Relaxed structures: Pm-3m VTc(110) on P63/mmc Ru(10-10)

6 cells of VTc(110) on 7 of Ru(10-10), with [1-10] along [0001]; the film is strained by +4.9% and +0.5% in the plane and −1.4% along its normal. The learned potential PET-MAD placed the film on the substrate, for up to three pairs of terminations. DFT then relaxed up to 6 Å on each side of the interface, with the rest of the substrate held and the rest of the film rigid, and the same atoms of each slab alone.

The interface (70 Ru, 36 Tc and 36 V atoms), relaxed in r2SCAN+rVV10:
142
Lattice="0 4.2669 0 -18.8941 0 0 0 0 35.84" pbc="T T F"
Ru -16.194 3.196 6.857
Ru -13.495 3.196 6.857
Ru -10.796 3.196 6.857
Ru -8.097 3.196 6.857
Ru -5.397 3.196 6.857
Ru -2.698 3.196 6.857
Ru 0.001 3.196 6.857
Ru -17.543 1.063 7.519
Ru -14.843 1.063 7.519
Ru -12.144 1.063 7.519
Ru -9.445 1.063 7.519
Ru -6.746 1.063 7.519
Ru -4.047 1.063 7.519
Ru -1.348 1.063 7.519
Ru -17.545 3.199 9.043
Ru -14.846 3.199 9.043
Ru -12.147 3.199 9.043
Ru -9.448 3.199 9.043
Ru -6.749 3.199 9.043
Ru -4.05 3.199 9.043
Ru -1.35 3.199 9.043
Ru -16.195 1.065 9.812
Ru -13.496 1.065 9.812
Ru -10.797 1.065 9.812
Ru -8.098 1.065 9.812
Ru -5.399 1.065 9.812
Ru -2.699 1.065 9.812
Ru 0 1.065 9.812
Ru -16.196 3.2 11.397
Ru -13.497 3.2 11.397
Ru -10.798 3.2 11.397
Ru -8.098 3.2 11.397
Ru -5.399 3.2 11.397
Ru -2.7 3.2 11.397
Ru -0.001 3.2 11.397
Ru -12.154 1.066 12.133
Ru -9.44 1.066 12.133
Ru -17.552 1.066 12.191
Ru -14.86 1.066 12.159
Ru -6.735 1.066 12.16
Ru -4.042 1.066 12.191
Ru -1.35 1.066 12.207
Ru -14.832 3.199 13.73
Ru -12.144 3.199 13.679
Ru -9.451 3.199 13.68
Ru -6.763 3.199 13.731
Ru -17.534 3.199 13.772
Ru -4.061 3.2 13.773
Ru -1.35 3.2 13.792
Ru -13.474 1.066 14.415
Ru -10.798 1.066 14.35
Ru -8.12 1.066 14.416
Ru -18.883 1.066 14.537
Ru -16.177 1.066 14.495
Ru -5.418 1.066 14.497
Ru -2.711 1.066 14.538
Ru -10.797 3.199 15.937
Ru -13.466 3.199 15.983
Ru -8.129 3.199 15.985
Ru -16.148 3.199 16.093
Ru -5.446 3.199 16.095
Ru -18.868 3.199 16.174
Ru -2.726 3.199 16.175
Ru -12.088 1.066 16.71
Ru -9.508 1.066 16.709
Ru -17.444 1.066 16.826
Ru -14.714 1.066 16.765
Ru -6.88 1.066 16.766
Ru -4.149 1.066 16.827
Ru -1.349 1.066 16.847
Tc -14.103 3.199 18.625
Tc -10.793 3.199 18.58
Tc -7.482 3.199 18.626
Tc -17.212 3.199 18.657
Tc -4.375 3.199 18.657
Tc -1.347 3.199 18.661
V -18.729 1.066 18.86
V -15.677 1.066 18.854
V -12.541 1.066 18.866
V -9.044 1.066 18.864
V -5.911 1.066 18.855
V -2.859 1.066 18.86
V -12.372 3.199 20.743
V -9.215 3.199 20.742
Tc -17.139 1.066 20.844
Tc -14.006 1.066 20.829
Tc -10.792 1.066 20.779
Tc -7.58 1.066 20.829
Tc -4.447 1.066 20.844
Tc -1.346 1.066 20.848
V -18.677 3.199 20.834
V -15.54 3.199 20.795
V -6.047 3.199 20.796
V -2.91 3.199 20.835
V -18.667 1.066 22.913
V -15.515 1.066 22.895
V -12.363 1.066 22.857
V -9.222 1.066 22.857
V -6.07 1.066 22.895
V -2.918 1.066 22.914
Tc -17.094 3.199 22.889
Tc -13.94 3.199 22.874
Tc -10.793 3.199 22.861
Tc -7.647 3.199 22.874
Tc -4.494 3.199 22.889
Tc -1.347 3.199 22.893
Tc -17.09 1.066 24.965
Tc -13.941 1.066 24.965
Tc -10.792 1.066 24.965
Tc -7.643 1.066 24.965
Tc -4.494 1.066 24.965
Tc -1.345 1.066 24.965
V -18.667 3.2 24.958
V -15.518 3.2 24.958
V -12.369 3.2 24.958
V -9.22 3.2 24.958
V -6.071 3.2 24.958
V -2.922 3.2 24.958
Tc -17.091 3.198 27.028
Tc -13.942 3.198 27.028
Tc -10.793 3.198 27.028
Tc -7.644 3.198 27.028
Tc -4.495 3.198 27.028
Tc -1.346 3.198 27.028
V -18.661 1.065 27.067
V -15.512 1.065 27.067
V -12.363 1.065 27.067
V -9.214 1.065 27.067
V -6.065 1.065 27.067
V -2.916 1.065 27.067
Tc -17.085 1.064 29.02
Tc -13.936 1.064 29.02
Tc -10.787 1.064 29.02
Tc -7.638 1.064 29.02
Tc -4.489 1.064 29.02
Tc -1.34 1.064 29.02
V -18.661 3.198 29.029
V -15.512 3.198 29.029
V -12.363 3.198 29.029
V -9.214 3.198 29.029
V -6.065 3.198 29.029
V -2.916 3.198 29.029

The strained slab of Pm-3m VTc(110) alone (36 Tc and 36 V atoms), relaxed in r2SCAN+rVV10:
72
Lattice="0 4.2669 0 -18.8941 0 0 0 0 24" pbc="T T F"
V -18.661 1.065 6.899
V -15.513 1.065 6.899
V -12.364 1.066 6.899
V -9.215 1.067 6.899
V -6.066 1.066 6.899
V -2.916 1.066 6.899
Tc -17.083 3.201 6.889
Tc -13.934 3.201 6.889
Tc -10.785 3.2 6.889
Tc -7.636 3.2 6.889
Tc -4.487 3.201 6.889
Tc -1.338 3.201 6.889
Tc -17.089 1.067 8.873
Tc -13.939 1.067 8.873
Tc -10.79 1.067 8.873
Tc -7.641 1.067 8.873
Tc -4.492 1.067 8.873
Tc -1.343 1.067 8.873
V -18.663 3.2 8.852
V -15.514 3.2 8.851
V -12.365 3.2 8.852
V -9.216 3.2 8.852
V -6.067 3.2 8.852
V -2.918 3.2 8.852
V -18.663 1.067 10.966
V -15.514 1.067 10.965
V -12.365 1.067 10.966
V -9.216 1.067 10.966
V -6.067 1.067 10.966
V -2.918 1.067 10.966
Tc -17.088 3.201 10.954
Tc -13.939 3.201 10.954
Tc -10.79 3.2 10.954
Tc -7.641 3.2 10.954
Tc -4.492 3.2 10.954
Tc -1.343 3.2 10.954
Tc -17.088 1.067 13.037
Tc -13.939 1.067 13.037
Tc -10.79 1.067 13.037
Tc -7.641 1.067 13.037
Tc -4.492 1.067 13.037
Tc -1.343 1.067 13.037
V -18.665 3.201 13.03
V -15.516 3.201 13.03
V -12.367 3.201 13.03
V -9.218 3.201 13.03
V -6.069 3.201 13.03
V -2.92 3.201 13.03
V -18.659 1.066 15.139
V -15.51 1.066 15.139
V -12.361 1.066 15.139
V -9.212 1.066 15.139
V -6.063 1.066 15.139
V -2.914 1.066 15.139
Tc -17.089 3.199 15.1
Tc -13.94 3.199 15.1
Tc -10.791 3.199 15.1
Tc -7.642 3.199 15.1
Tc -4.493 3.199 15.1
Tc -1.344 3.199 15.1
Tc -17.083 1.065 17.093
Tc -13.934 1.065 17.093
Tc -10.785 1.065 17.093
Tc -7.636 1.065 17.093
Tc -4.487 1.065 17.093
Tc -1.338 1.065 17.093
V -18.659 3.2 17.1
V -15.51 3.2 17.1
V -12.361 3.2 17.1
V -9.212 3.2 17.1
V -6.063 3.2 17.1
V -2.914 3.2 17.1
